Relaxed crystal structures

Y2Ti2Si3 (R-3m), relaxed in r2SCAN:
{"group": "R-3m", "cell": {"a": 4.319, "c": 28.156}, "sites": [["Y", "6c", 0, 0, 0.3849], ["Ti", "6c", 0, 0, 0.1964], ["Si", "3a", 0, 0, 0], ["Si", "6c", 0, 0, 0.1038]]}

Y2Ti2Si3 (Pnma), relaxed in r2SCAN:
{"group": "Pnma", "cell": {"a": 6.919, "b": 21.979, "c": 7.061}, "sites": [["Y", "8d", 0.0035, 0.0589, 0.1709], ["Y", "4c", 0.0111, 0.25, 0.1778], ["Y", "4c", 0.6517, 0.25, 0.824], ["Ti", "8d", 0.6616, 0.0777, 0.8231], ["Ti", "8d", 0.3324, 0.1487, -0.0064], ["Si", "8d", 0.8399, 0.0239, 0.5404], ["Si", "8d", 0.2049, 0.1532, 0.3803], ["Si", "8d", 0.9553, 0.1538, 0.8743]]}

Y2Ti2Si3 (Cmcm), relaxed in r2SCAN:
{"group": "Cmcm", "cell": {"a": 4.023, "b": 33.533, "c": 4.049}, "sites": [["Y", "4c", 0, 0.4487, 0.25], ["Y", "4c", 0, 0.2157, 0.25], ["Ti", "4c", 0, 0.6367, 0.25], ["Ti", "4c", 0, 0.8641, 0.25], ["Si", "4c", 0, 0.0171, 0.25], ["Si", "4c", 0, 0.0872, 0.25], ["Si", "4c", 0, 0.3103, 0.25]]}

Y2Ti2Si3 (P21/m), relaxed in r2SCAN:
{"group": "P2_1/m", "cell": {"a": 9.95, "b": 4.04, "c": 8.776, "beta": 126.64}, "sites": [["Y", "2e", 0.7198, 0.25, 0.5921], ["Y", "2e", 0.1883, 0.25, 0.698], ["Ti", "2e", 0.0863, 0.25, -0.001], ["Ti", "2e", 0.676, 0.25, 0.9418], ["Si", "2e", 1.0025, 0.25, 0.2489], ["Si", "2e", 0.3899, 0.25, 0.2718], ["Si", "2e", 0.5353, 0.25, 0.1304]]}

Y2Ti2Si3 (C2/c), relaxed in r2SCAN:
{"group": "C2/c", "cell": {"a": 54.742, "b": 7.08, "c": 6.91, "beta": 92.3}, "sites": [["Y", "8f", 0.9705, 0.5719, 0.0615], ["Y", "8f", 0.9708, 0.9251, 0.4186], ["Y", "8f", 0.8953, 0.5791, 0.0437], ["Y", "8f", 0.848, 0.921, 0.035], ["Y", "8f", 0.7736, 0.9212, 0.0114], ["Ti", "8f", 0.9308, 0.7569, 0.7249], ["Ti", "8f", 0.9029, 0.9274, 0.3877], ["Ti", "8f", 0.8407, 0.5738, 0.6912], ["Ti", "8f", 0.8108, 0.7389, 0.3546], ["Ti", "8f", 0.7809, 0.5739, 0.6723], ["Si", "4e", 0, 0.2503, 0.25], ["Si", "8f", 0.9335, 0.8762, 0.1018], ["Si", "8f", 0.9331, 0.371, 0.8555], ["Si", "8f", 0.8812, 0.2095, 0.2025], ["Si", "8f", 0.8617, 0.2898, 0.8764], ["Si", "8f", 0.8108, 0.1321, 0.2216], ["Si", "8f", 0.8108, 0.6216, 0.9781], ["Si", "8f", 0.7601, 0.2899, 0.8439]]}

Y2Ti2Si3 (I213), relaxed in r2SCAN:
{"group": "I2_13", "cell": {"a": 8.11}, "sites": [["Y", "8a", 0.0787, 0.0787, 0.0787], ["Ti", "8a", 0.3185, 0.3185, 0.3185], ["Si", "12b", 0.4023, 0, 0.25]]}

Y2Ti2Si3 (C2/c), relaxed in r2SCAN:
{"group": "C2/c", "cell": {"a": 53.405, "b": 7.166, "c": 6.995, "beta": 97.69}, "sites": [["Y", "8f", 0.9763, 0.5912, 0.0583], ["Y", "8f", 0.9407, 0.7499, 0.6968], ["Y", "8f", 0.8994, 0.5789, 0.982], ["Y", "8f", 0.851, 0.9204, 0.9428], ["Y", "8f", 0.7737, 0.5791, 0.52], ["Ti", "8f", 0.9743, 0.9282, 0.4029], ["Ti", "8f", 0.9068, 0.9284, 0.3319], ["Ti", "8f", 0.8427, 0.5725, 0.5924], ["Ti", "8f", 0.8123, 0.7499, 0.2304], ["Ti", "8f", 0.782, 0.9265, 0.8695], ["Si", "4e", 0, 0.2124, 0.25], ["Si", "8f", 0.9393, 0.882, 0.0756], ["Si", "8f", 0.9388, 0.3574, 0.813], ["Si", "8f", 0.8844, 0.2125, 0.1317], ["Si", "8f", 0.8644, 0.2898, 0.7934], ["Si", "8f", 0.8125, 0.1275, 0.1023], ["Si", "8f", 0.8122, 0.6273, 0.8595], ["Si", "8f", 0.7606, 0.2109, 0.6691]]}

Y2Ti2Si3 (Pnma), no spin, relaxed in r2SCAN:
{"group": "Pnma", "cell": {"a": 6.925, "b": 21.92, "c": 7.035}, "sites": [["Y", "8d", 0.0033, 0.0588, 0.1698], ["Y", "4c", 0.012, 0.25, 0.1761], ["Y", "4c", 0.6536, 0.25, 0.8274], ["Ti", "8d", 0.6617, 0.0793, 0.8261], ["Ti", "8d", 0.3333, 0.1475, -0.0104], ["Si", "8d", 0.842, 0.0252, 0.5408], ["Si", "8d", 0.2027, 0.1526, 0.376], ["Si", "8d", 0.9588, 0.1538, 0.8721]]}

Y2Ti2Si3 (P21/c), relaxed in r2SCAN:
{"group": "P2_1/c", "cell": {"a": 11.226, "b": 7.061, "c": 6.92, "beta": 101.95}, "sites": [["Y", "4e", 0.0016, 0.1763, 0.3215], ["Y", "4e", 0.3818, 0.1704, 0.4563], ["Ti", "4e", 0.2026, 0.5063, 0.567], ["Ti", "4e", 0.3434, 0.678, 0.2853], ["Si", "4e", 0.1922, 0.6268, 0.9405], ["Si", "4e", 0.1943, 0.1192, 0.6932], ["Si", "4e", 0.4522, 0.54, 0.6427]]}
